Relaxed surfaces of BaAg35 (P-6m2)

Miller indices refer to the conventional cell with roughly a = 8.8 Å, c = 9.7 Å. A slab's termination, or an adsorbate's site, needn't be the most stable one. Unless it was free, the lattice is the bulk crystal's, which may come from another functional.

A (0001) slab (70 Ag and 2 Ba atoms), relaxed in r2SCAN with the first 36 atoms held:
72
Lattice="8.814 0 0 -4.407 7.6332 0 0 0 32.7062" pbc="T T F"
Ag 0 0 12.723
Ag 2.984 0.045 12.723
Ag 5.83 0.045 12.723
Ag 4.407 2.544 12.723
Ag 1.531 2.562 12.723
Ag 7.283 2.562 12.723
Ag 2.954 5.027 12.723
Ag 5.861 5.027 12.723
Ag 0 5.089 12.723
Ag 0 1.798 14.968
Ag -2.85 6.734 14.968
Ag 2.85 6.734 14.968
Ag -1.464 4.243 15.121
Ag 1.464 4.243 15.121
Ag 0 6.78 15.121
Ag 2.919 1.685 15.161
Ag 5.895 1.685 15.161
Ag 4.407 4.263 15.161
Ba 0 0 17.545
Ag 4.407 2.544 17.545
Ag -1.507 2.642 17.545
Ag 1.507 2.642 17.545
Ag -2.873 5.007 17.545
Ag 2.873 5.007 17.545
Ag 0 5.089 17.545
Ag -1.366 7.617 17.545
Ag 1.366 7.617 17.545
Ag 2.919 1.685 19.93
Ag 5.895 1.685 19.93
Ag 4.407 4.263 19.93
Ag -1.464 4.243 19.969
Ag 1.464 4.243 19.969
Ag 0 6.78 19.969
Ag 0 1.798 20.123
Ag -2.85 6.734 20.123
Ag 2.85 6.734 20.123
Ba 0 0 6.645
Ag 4.407 2.544 7.975
Ag 0 5.089 8
Ag -1.492 2.586 8.051
Ag 1.492 2.586 8.051
Ag -2.913 5.048 8.051
Ag 2.913 5.048 8.051
Ag -1.421 7.632 8.051
Ag 1.421 7.632 8.051
Ag 0 1.672 10.347
Ag -2.959 6.797 10.347
Ag 2.959 6.797 10.347
Ag 2.937 1.696 10.358
Ag 5.877 1.696 10.358
Ag 4.407 4.242 10.358
Ag -1.452 4.251 10.397
Ag 1.452 4.251 10.397
Ag 0 6.765 10.397
Ag 4.407 2.544 22.291
Ag 0 5.089 22.344
Ag 0 0 22.355
Ag 2.966 0.021 22.379
Ag 5.848 0.021 22.379
Ag 1.501 2.558 22.379
Ag 7.313 2.558 22.379
Ag 2.942 5.054 22.379
Ag 5.872 5.054 22.379
Ag 0 1.694 24.685
Ag 2.949 1.703 24.704
Ag 5.865 1.703 24.704
Ag -1.463 4.244 24.713
Ag 1.463 4.244 24.713
Ag 4.407 4.227 24.704
Ag -2.94 6.786 24.685
Ag 0 6.778 24.713
Ag 2.94 6.786 24.685

A (10-10) slab (70 Ag and 2 Ba atoms), relaxed in r2SCAN with the first 24 atoms held:
72
Lattice="8.814 0 0 0 9.6454 0 0 0 29.4257" pbc="T T F"
Ag 2.9 0 12.936
Ag 5.914 0 12.936
Ag 0 0 13.033
Ag 0 4.823 13.033
Ag 2.876 4.823 13.016
Ag 5.938 4.823 13.016
Ag 4.407 2.577 13.78
Ag 4.407 7.068 13.78
Ag 1.488 2.385 13.893
Ag 7.326 2.385 13.893
Ag 1.488 7.261 13.893
Ag 7.326 7.261 13.893
Ag 1.423 4.823 15.533
Ag 7.391 4.823 15.533
Ag 1.366 0 15.594
Ba 4.407 0 15.578
Ag 7.448 0 15.594
Ag 4.407 4.823 15.578
Ag 0 2.424 16.431
Ag 0 7.221 16.431
Ag 2.85 2.577 16.477
Ag 5.964 2.577 16.477
Ag 2.85 7.068 16.477
Ag 5.964 7.068 16.477
Ba 0 0 6.957
Ag 3.01 0 8.177
Ag 5.804 0 8.177
Ag 0 4.823 8.152
Ag 2.94 4.823 8.156
Ag 5.874 4.823 8.156
Ag 1.482 2.439 8.837
Ag 4.407 2.427 8.797
Ag 7.333 2.439 8.837
Ag 1.482 7.206 8.837
Ag 4.407 7.218 8.797
Ag 7.333 7.206 8.837
Ag 1.397 0 10.438
Ag 7.418 0 10.438
Ag 4.407 0 10.592
Ag 1.462 4.823 10.579
Ag 4.407 4.823 10.582
Ag 7.352 4.823 10.579
Ag 2.928 2.399 11.338
Ag 5.886 2.399 11.338
Ag 2.928 7.246 11.338
Ag 5.886 7.246 11.338
Ag 0 2.399 11.368
Ag 0 7.247 11.368
Ag 0 4.823 18.09
Ag 0 0 18.157
Ag 2.95 4.823 18.192
Ag 5.864 4.823 18.192
Ag 2.833 0 18.317
Ag 5.981 0 18.317
Ag 1.444 2.423 18.929
Ag 4.407 2.362 18.864
Ag 7.37 2.423 18.929
Ag 1.444 7.222 18.929
Ag 7.37 7.222 18.929
Ag 4.407 7.283 18.864
Ag 4.407 0 20.736
Ag 1.458 4.823 20.666
Ag 4.407 4.823 20.685
Ag 7.356 4.823 20.666
Ag 1.439 0 20.808
Ag 7.375 0 20.808
Ag 0 2.436 21.336
Ag 2.947 2.414 21.295
Ag 5.867 2.414 21.295
Ag 0 7.209 21.336
Ag 2.947 7.231 21.295
Ag 5.867 7.231 21.295

A (11-20) slab (105 Ag and 3 Ba atoms), relaxed in r2SCAN:
108
Lattice="9.6454 0 0 0 15.2663 0 0 0 30.521" pbc="T T F"
Ag 2.433 8.519 8.236
Ag 7.212 8.519 8.236
Ag 0 10.02 8.263
Ag 4.823 10.073 8.266
Ag 0 7.427 9.276
Ag 4.823 7.525 9.467
Ag 2.42 11.075 9.458
Ag 7.226 11.075 9.458
Ag 2.418 5.974 9.638
Ag 7.227 5.974 9.638
Ag 0 12.534 9.575
Ag 4.823 12.625 9.596
Ba 0 0.654 9.714
Ag 0 4.929 10.772
Ag 4.823 5.005 10.854
Ag 2.418 13.583 10.851
Ag 7.227 13.583 10.851
Ag 4.823 15.182 10.948
Ag 2.41 3.43 10.997
Ag 7.236 3.43 10.997
Ag 2.414 8.512 10.985
Ag 7.231 8.512 10.985
Ag 0 10.109 11.042
Ag 4.823 10.131 11.04
Ag 0 7.486 12.105
Ag 4.823 2.481 12.238
Ag 2.419 0.832 12.258
Ag 7.226 0.832 12.258
Ag 0 2.512 12.318
Ag 4.823 7.517 12.331
Ag 0 12.972 12.289
Ag 2.399 11.086 12.36
Ag 7.246 11.086 12.36
Ag 4.823 12.746 12.412
Ag 2.376 5.939 12.46
Ag 7.269 5.939 12.46
Ag 0 0.092 13.734
Ag 0 4.916 13.75
Ag 4.823 4.964 13.732
Ag 4.823 0.045 13.813
Ag 2.423 3.275 13.819
Ag 7.222 3.275 13.819
Ag 2.606 8.567 13.765
Ag 7.039 8.567 13.765
Ag 0 10.516 13.787
Ag 2.406 13.61 13.789
Ag 7.24 13.61 13.789
Ag 4.823 10.298 13.855
Ag 2.4 0.797 15.261
Ag 7.246 0.797 15.261
Ag 0 2.5 15.261
Ag 4.823 2.516 15.261
Ag 2.559 5.755 15.261
Ag 7.086 5.755 15.261
Ag 4.823 7.549 15.261
Ba 0 7.682 15.261
Ag 2.393 11.07 15.261
Ag 7.253 11.07 15.261
Ag 4.823 12.824 15.261
Ag 0 12.943 15.261
Ag 4.823 0.045 16.708
Ag 2.423 3.275 16.702
Ag 7.222 3.275 16.702
Ag 4.823 10.298 16.666
Ag 0 10.516 16.734
Ag 2.406 13.61 16.732
Ag 7.24 13.61 16.732
Ag 0 0.092 16.787
Ag 0 4.916 16.771
Ag 4.823 4.964 16.789
Ag 2.606 8.567 16.756
Ag 7.039 8.567 16.756
Ag 2.376 5.939 18.061
Ag 7.269 5.939 18.061
Ag 4.823 12.746 18.109
Ag 0 2.512 18.203
Ag 4.823 7.517 18.19
Ag 2.399 11.086 18.161
Ag 7.246 11.086 18.161
Ag 0 12.972 18.232
Ag 2.419 0.832 18.263
Ag 7.226 0.832 18.263
Ag 4.823 2.481 18.283
Ag 0 7.486 18.416
Ag 2.41 3.43 19.524
Ag 7.236 3.43 19.524
Ag 2.414 8.512 19.536
Ag 7.231 8.512 19.536
Ag 0 10.109 19.479
Ag 4.823 10.131 19.481
Ag 4.823 15.182 19.573
Ag 0 4.929 19.749
Ag 4.823 5.005 19.667
Ag 2.418 13.583 19.67
Ag 7.227 13.583 19.67
Ba 0 0.654 20.807
Ag 2.418 5.974 20.883
Ag 7.227 5.974 20.883
Ag 0 12.534 20.946
Ag 4.823 12.625 20.925
Ag 4.823 7.525 21.054
Ag 2.42 11.075 21.063
Ag 7.226 11.075 21.063
Ag 0 7.427 21.245
Ag 2.433 8.519 22.285
Ag 7.212 8.519 22.285
Ag 0 10.02 22.258
Ag 4.823 10.073 22.255

A (20-21) slab (105 Ag and 3 Ba atoms), relaxed in r2SCAN with the first 40 atoms held:
108
Lattice="8.814 0 0 4.407 20.7461 0 0 0 25.944" pbc="T T F"
Ag 4.407 18.874 10.946
Ag 4.407 10.909 11.449
Ag 7.257 11.035 11.548
Ag 10.371 11.035 11.548
Ag 2.984 13.47 11.496
Ag 5.83 13.47 11.496
Ag 8.814 13.453 11.538
Ag 2.943 5.468 12.024
Ag 5.871 5.468 12.024
Ag 8.814 5.511 12.02
Ag 4.407 8.033 12.129
Ag 7.28 8.003 12.205
Ag 10.348 8.003 12.205
Ag 1.488 0.029 12.623
Ag 7.326 0.029 12.623
Ag 4.407 0.25 12.589
Ag 2.876 2.619 12.704
Ag 5.938 2.619 12.704
Ag 8.814 2.612 12.721
Ag 7.257 15.21 13.2
Ag 10.371 15.21 13.2
Ag 4.407 15.37 13.214
Ag 5.773 17.932 13.327
Ba 8.814 17.938 13.312
Ag 11.855 17.932 13.327
Ag 8.814 9.946 13.775
Ag 2.943 9.976 13.807
Ag 5.871 9.976 13.807
Ag 4.407 12.517 13.904
Ag 7.361 12.494 13.962
Ag 10.268 12.494 13.962
Ag 4.407 4.425 14.241
Ag 1.488 4.563 14.417
Ag 7.326 4.563 14.417
Ag 2.9 7.132 14.405
Ag 5.914 7.132 14.405
Ag 8.814 7.096 14.495
Ag 1.423 1.692 15.045
Ag 7.391 1.692 15.045
Ag 4.407 19.878 14.998
Ag 4.403 1.994 8.044
Ag 1.449 2.009 8.053
Ag 7.367 2.009 8.054
Ag 2.941 4.471 8.219
Ag 5.872 4.471 8.219
Ag 8.814 4.542 8.237
Ba 8.816 9.016 8.327
Ag 5.848 19.874 8.519
Ag 11.781 19.873 8.518
Ag 4.406 17.303 8.618
Ag 7.321 17.328 8.563
Ag 10.301 17.327 8.564
Ag 8.813 19.861 8.558
Ag 7.253 14.43 9.115
Ag 10.374 14.433 9.115
Ag 2.899 11.83 9.174
Ag 5.913 11.828 9.175
Ag 8.814 12.078 9.212
Ag 4.409 14.427 9.197
Ag 1.522 6.438 9.745
Ag 7.293 6.439 9.746
Ag 4.406 6.493 9.658
Ag 2.952 9.002 9.897
Ag 5.864 9.001 9.895
Ag 2.928 0.992 10.245
Ag 5.884 0.996 10.246
Ag 8.814 0.96 10.294
Ag 1.456 3.543 10.459
Ag 4.406 3.547 10.467
Ag 7.359 3.545 10.458
Ag 8.812 16.164 10.677
Ag 7.26 18.976 10.806
Ag 10.368 18.979 10.804
Ag 5.919 16.332 10.887
Ag 11.708 16.332 10.885
Ag 4.406 1.679 15.07
Ag 7.233 19.985 15.059
Ag 10.396 19.987 15.061
Ag 5.855 14.432 15.521
Ag 11.773 14.432 15.52
Ag 8.814 14.515 15.467
Ag 4.408 17.031 15.724
Ag 7.213 16.979 15.817
Ag 10.417 16.98 15.814
Ag 4.405 9.13 16.007
Ag 7.321 8.968 16.133
Ag 10.306 8.967 16.134
Ag 2.918 11.54 16.282
Ag 5.895 11.541 16.282
Ag 8.817 11.492 16.282
Ag 2.931 3.576 16.651
Ag 5.884 3.577 16.653
Ag 8.811 3.562 16.739
Ag 1.4 6.086 16.721
Ag 7.415 6.087 16.723
Ag 8.814 18.935 17.202
Ag 8.816 0.706 17.333
Ag 2.941 0.761 17.383
Ag 5.875 0.763 17.385
Ag 5.862 18.938 17.378
Ag 11.768 18.94 17.376
Ag 7.364 13.548 17.719
Ag 10.266 13.55 17.722
Ba 4.406 6.487 17.819
Ag 4.407 13.494 17.757
Ag 8.816 16.03 17.922
Ag 5.836 15.979 18.013
Ag 11.794 15.981 18.015
